Relaxed structures: R-3m CdCN2(11-20) on P4mm BaTiO3(110)

3 cells of CdCN2(11-20) on 4 of BaTiO3(110), with [4-40-1] along [1-12]; the film is strained by +3.6% and −1.8% in the plane and −1.1% along its normal. The learned potential PET-MAD placed the film on the substrate, for up to three pairs of terminations. DFT then relaxed up to 6 Å on each side of the interface, with the rest of the substrate held and the rest of the film rigid, and the same atoms of each slab alone.

The interface (28 Ba, 33 C, 33 Cd, 66 N, 84 O and 28 Ti atoms), relaxed in r2SCAN+rVV10:
272
Lattice="8.0758 5.6231 0 -8.0758 5.6231 0 0 0 51.84" pbc="T T F"
O 1.973 1.396 6.74
O -2.065 7.019 6.74
O 1.973 7.019 6.74
O 6.011 7.019 6.74
Ba -4.04 5.618 7.762
Ba -0.002 5.618 7.762
Ba 4.036 5.618 7.762
Ba -0.002 11.241 7.762
O -4.111 2.929 7.923
O -0.073 2.929 7.923
O 3.964 2.929 7.923
O -0.074 8.552 7.923
Ti -1.979 2.592 8.004
Ti 2.059 2.592 8.004
Ti -1.979 8.215 8.004
Ti 2.059 8.215 8.004
O -6.12 4.353 9.247
O -2.082 4.353 9.247
O 1.956 4.353 9.247
O 5.994 4.353 9.247
O -2.053 1.456 9.411
O 1.985 1.456 9.411
O -2.053 7.079 9.411
O 1.985 7.079 9.411
Ti -5.972 5.542 10.717
Ti -1.935 5.542 10.717
Ti 2.103 5.542 10.717
Ti 6.141 5.542 10.717
O -4.129 5.612 10.715
O -0.091 5.612 10.715
O 3.947 5.612 10.715
O 7.985 5.612 10.715
Ba 0.016 2.79 10.76
Ba -4.022 8.413 10.76
Ba 0.016 8.413 10.76
Ba 4.054 8.413 10.76
O 1.974 1.406 12.143
O -2.063 4.217 12.143
O 1.974 4.217 12.143
O 6.012 4.217 12.143
O -2.064 7.029 12.143
O 1.974 7.029 12.143
O 6.012 7.029 12.143
O 1.974 9.841 12.143
Ti -1.951 2.812 13.549
O -0.085 2.812 13.549
Ti 2.087 2.812 13.549
O 3.953 2.812 13.549
Ba -8.063 5.623 13.549
Ba -4.025 5.623 13.549
Ba 0.013 5.623 13.549
Ba 4.051 5.623 13.549
Ti -1.951 8.435 13.549
O -0.085 8.435 13.549
Ti 2.087 8.435 13.549
O 3.953 8.435 13.549
O 1.974 1.406 14.954
O -2.063 4.217 14.954
O 1.974 4.217 14.954
O 6.012 4.217 14.954
O -2.064 7.029 14.954
O 1.974 7.029 14.954
O 6.012 7.029 14.954
O 1.974 9.841 14.954
Ba -4.025 2.812 16.36
Ba 0.013 2.812 16.36
Ti -5.989 5.623 16.36
O -4.123 5.623 16.36
Ti -1.951 5.623 16.36
O -0.085 5.623 16.36
Ti 2.087 5.623 16.36
O 3.953 5.623 16.36
Ti 6.125 5.623 16.36
O 7.991 5.623 16.36
Ba -4.025 8.435 16.36
Ba 0.013 8.435 16.36
O 1.974 1.406 17.766
O -2.063 4.217 17.766
O 1.974 4.217 17.766
O 6.012 4.217 17.766
O -2.064 7.029 17.766
O 1.974 7.029 17.766
O 6.012 7.029 17.766
O 1.974 9.841 17.766
Ti -1.951 2.812 19.172
O -0.085 2.812 19.172
Ti 2.087 2.812 19.172
O 3.953 2.812 19.172
Ba -8.063 5.623 19.172
Ba -4.025 5.623 19.172
Ba 0.013 5.623 19.172
Ba 4.051 5.623 19.172
Ti -1.951 8.435 19.172
O -0.085 8.435 19.172
Ti 2.087 8.435 19.172
O 3.953 8.435 19.172
O -2.069 1.447 20.549
O 1.97 7.069 20.543
O 1.972 1.436 20.57
O -2.057 4.247 20.593
O 1.975 4.229 20.616
O 6.017 4.244 20.616
O -2.074 7.07 20.565
O 1.969 9.868 20.607
Ba 4.062 2.833 21.941
Ba -0.007 8.454 21.949
Ba -4.006 2.813 21.954
Ba 0.004 2.828 21.98
Ti -5.986 5.589 21.965
O -4.143 5.646 21.997
Ti -1.913 5.576 21.986
Ti 2.09 5.579 22.014
O 3.93 5.637 22.018
Ti 6.146 5.63 22.042
O -0.09 5.667 21.971
O 7.989 5.671 22
O -2.063 1.53 23.297
O 1.975 7.141 23.265
O 1.988 1.47 23.352
O -2.049 4.348 23.43
O -2.068 7.073 23.368
O -6.142 4.38 23.473
O 1.89 4.419 23.516
O 6.028 4.405 23.513
O 3.949 3.012 24.628
Ti 2.063 8.323 24.617
Ti 2.101 2.7 24.677
O -4.16 2.937 24.707
Ti -1.971 8.347 24.666
Ti -1.929 2.736 24.768
O -0.058 2.876 24.765
Ba -4.025 5.623 24.82
O -0.093 8.534 24.753
Ba -8.001 5.654 25.003
Ba 4.017 5.667 25.006
Ba -0.079 5.629 25.135
O 6.013 6.952 25.897
O 1.972 7.108 25.945
O 2.157 1.656 26.122
O -2.275 7.406 26.141
N -1.989 4.044 26.584
C -2.846 4.624 27.268
Cd -4.091 7.653 27.549
N 1.212 9.829 27.539
N 3.639 4.346 27.671
C 2.448 4.662 27.736
N 1.268 5.007 27.705
Cd -1.353 1.921 27.808
N -3.708 5.263 27.84
C 0.083 10.28 27.781
N 7.054 5.161 27.886
Cd 1.254 7.56 27.878
Cd -5.418 4.79 29.27
Cd 5.28 4.766 29.288
C 1.247 1.981 29.372
N 0.091 2.431 29.393
N -0.345 7.113 29.389
N -5.69 7.174 29.379
N 5.124 7.162 29.39
C -1.487 7.582 29.382
C 3.968 7.573 29.426
N -2.619 8.036 29.399
Cd -0.046 4.775 29.48
N 2.818 7.988 29.478
N -1.649 4.356 31.052
N 3.748 4.372 31.114
C -2.8 4.798 31.091
N -3.946 5.225 31.138
Cd -4.159 7.61 31.116
N 1.054 9.996 31.066
C -0.101 10.422 31.117
Cd -1.45 1.95 31.161
C 2.605 4.816 31.154
N 6.823 5.221 31.161
N 1.46 5.264 31.191
Cd 1.218 7.641 31.173
C 1.22 1.997 32.867
N 0.077 2.441 32.866
Cd -5.51 4.809 32.866
Cd -0.126 4.809 32.866
Cd 5.258 4.809 32.866
N -5.713 7.177 32.867
N -0.329 7.177 32.867
N 5.055 7.177 32.867
C -1.472 7.62 32.867
C 3.912 7.62 32.867
N -2.615 8.064 32.866
N 2.769 8.064 32.866
Cd -1.472 1.998 34.613
N -1.675 4.366 34.614
N 3.709 4.366 34.614
C -2.818 4.809 34.614
C 2.566 4.809 34.614
N -3.961 5.252 34.614
N 1.423 5.252 34.614
N 6.807 5.252 34.614
Cd -4.163 7.621 34.613
Cd 1.22 7.621 34.613
N 1.017 9.989 34.614
C -0.126 10.432 34.614
C 1.22 1.997 36.362
N 0.077 2.441 36.361
Cd -5.51 4.809 36.361
Cd -0.126 4.809 36.361
Cd 5.258 4.809 36.361
N -5.713 7.177 36.361
N -0.329 7.177 36.361
N 5.055 7.177 36.361
C -1.472 7.62 36.362
C 3.912 7.62 36.362
N -2.615 8.064 36.361
N 2.769 8.064 36.361
Cd -1.472 1.998 38.108
N -1.675 4.366 38.109
N 3.709 4.366 38.109
C -2.818 4.809 38.109
C 2.566 4.809 38.109
N -3.961 5.252 38.108
N 1.423 5.252 38.108
N 6.807 5.252 38.108
Cd -4.163 7.621 38.108
Cd 1.22 7.621 38.108
N 1.017 9.989 38.109
C -0.126 10.432 38.109
C 1.22 1.997 39.856
N 0.077 2.441 39.856
Cd -5.51 4.809 39.855
Cd -0.126 4.809 39.855
Cd 5.258 4.809 39.855
N -5.713 7.177 39.856
N -0.329 7.177 39.856
N 5.055 7.177 39.856
C -1.472 7.62 39.856
C 3.912 7.62 39.856
N -2.615 8.064 39.856
N 2.769 8.064 39.856
Cd -1.474 1.998 41.543
Cd -4.166 7.621 41.543
Cd 1.218 7.621 41.543
N -1.676 4.354 41.606
N 3.707 4.354 41.606
C -2.819 4.809 41.6
C 2.565 4.809 41.6
N -3.96 5.266 41.607
N 1.424 5.266 41.607
N 6.807 5.266 41.607
N 1.016 9.977 41.606
C -0.127 10.432 41.6
C 1.214 1.997 43.271
N 0.114 2.532 43.262
N -5.761 7.088 43.257
N -0.377 7.088 43.257
N 5.007 7.088 43.257
C -1.478 7.62 43.271
C 3.906 7.62 43.271
N -2.578 8.155 43.262
N 2.806 8.155 43.262
Cd -5.515 4.81 43.472
Cd -0.131 4.81 43.472
Cd 5.253 4.81 43.472
Cd -1.478 1.996 44.852
Cd -4.17 7.619 44.852
Cd 1.214 7.619 44.852
N -1.792 4.137 45.071
N 3.591 4.137 45.071
C -2.824 4.806 45.077
C 2.559 4.806 45.077
N -3.855 5.476 45.07
N 1.529 5.476 45.07
N 6.913 5.476 45.07
N 0.9 9.76 45.071
C -0.133 10.429 45.077

The strained slab of R-3m CdCN2(11-20) alone (33 C, 33 Cd and 66 N atoms), relaxed in r2SCAN+rVV10:
132
Lattice="8.0758 5.6231 0 -8.0758 5.6231 0 0 0 30.72" pbc="T T F"
N -1.765 4.142 6.684
N 3.619 4.142 6.684
C -2.796 4.811 6.671
C 2.588 4.811 6.671
N -3.827 5.48 6.688
N 1.557 5.48 6.688
N 6.941 5.48 6.688
N 0.927 9.765 6.684
C -0.104 10.434 6.671
Cd -1.451 1.999 6.817
Cd -4.143 7.622 6.817
Cd 1.24 7.622 6.817
Cd -5.491 4.811 8.286
Cd -0.107 4.811 8.286
Cd 5.277 4.811 8.286
C 1.238 2 8.438
N 0.115 2.49 8.441
N -5.715 7.133 8.436
N -0.331 7.133 8.436
N 5.053 7.133 8.436
C -1.454 7.623 8.438
C 3.93 7.623 8.438
N -2.577 8.113 8.441
N 2.807 8.113 8.441
N -1.655 4.374 10.115
N 3.729 4.374 10.115
C -2.804 4.813 10.121
C 2.58 4.812 10.121
N -3.953 5.251 10.119
N 1.43 5.251 10.119
N 6.814 5.251 10.119
N 1.037 9.997 10.115
C -0.112 10.436 10.121
Cd -1.458 2.001 10.169
Cd -4.15 7.624 10.169
Cd 1.234 7.624 10.169
C 1.231 2.001 11.867
N 0.088 2.445 11.866
Cd -5.498 4.814 11.866
Cd -0.114 4.814 11.866
Cd 5.269 4.814 11.866
N -5.702 7.182 11.867
N -0.318 7.182 11.867
N 5.066 7.182 11.867
C -1.461 7.624 11.867
C 3.923 7.624 11.867
N -2.604 8.068 11.866
N 2.78 8.068 11.866
Cd -1.46 2.002 13.613
N -1.664 4.37 13.614
N 3.72 4.37 13.614
C -2.807 4.813 13.614
C 2.577 4.813 13.614
N -3.95 5.257 13.614
N 1.434 5.257 13.614
N 6.818 5.257 13.614
Cd -4.152 7.625 13.613
Cd 1.231 7.625 13.613
N 1.028 9.993 13.614
C -0.115 10.436 13.614
C 1.231 2.001 15.362
N 0.088 2.445 15.361
Cd -5.498 4.814 15.361
Cd -0.114 4.814 15.361
Cd 5.269 4.814 15.361
N -5.702 7.182 15.362
N -0.318 7.182 15.362
N 5.066 7.182 15.362
C -1.461 7.624 15.362
C 3.923 7.624 15.362
N -2.604 8.068 15.361
N 2.78 8.068 15.361
Cd -1.46 2.002 17.108
N -1.664 4.37 17.109
N 3.72 4.37 17.109
C -2.807 4.813 17.109
C 2.577 4.813 17.109
N -3.95 5.257 17.108
N 1.434 5.257 17.108
N 6.818 5.257 17.108
Cd -4.152 7.625 17.108
Cd 1.231 7.625 17.108
N 1.028 9.993 17.109
C -0.115 10.436 17.109
C 1.231 2.001 18.857
N 0.088 2.445 18.856
Cd -5.498 4.814 18.856
Cd -0.114 4.814 18.856
Cd 5.269 4.814 18.856
N -5.702 7.182 18.856
N -0.318 7.182 18.856
N 5.066 7.182 18.856
C -1.461 7.624 18.857
C 3.923 7.624 18.857
N -2.604 8.068 18.856
N 2.78 8.068 18.856
Cd -1.463 2.002 20.543
Cd -4.155 7.626 20.543
Cd 1.229 7.625 20.543
N -1.665 4.358 20.606
N 3.719 4.358 20.606
C -2.808 4.813 20.601
C 2.576 4.813 20.601
N -3.949 5.27 20.608
N 1.435 5.27 20.608
N 6.819 5.27 20.608
N 1.027 9.982 20.606
C -0.116 10.436 20.601
C 1.225 2.001 22.271
N 0.125 2.537 22.262
N -5.749 7.092 22.257
N -0.365 7.092 22.257
N 5.018 7.092 22.257
C -1.467 7.625 22.271
C 3.917 7.625 22.271
N -2.567 8.16 22.262
N 2.817 8.16 22.262
Cd -5.504 4.814 22.472
Cd -0.12 4.814 22.472
Cd 5.264 4.814 22.472
Cd -1.467 2 23.852
Cd -4.159 7.624 23.852
Cd 1.225 7.624 23.852
N -1.781 4.141 24.071
N 3.603 4.141 24.071
C -2.813 4.81 24.077
C 2.57 4.81 24.077
N -3.844 5.48 24.07
N 1.54 5.48 24.07
N 6.924 5.48 24.07
N 0.911 9.765 24.071
C -0.121 10.433 24.077
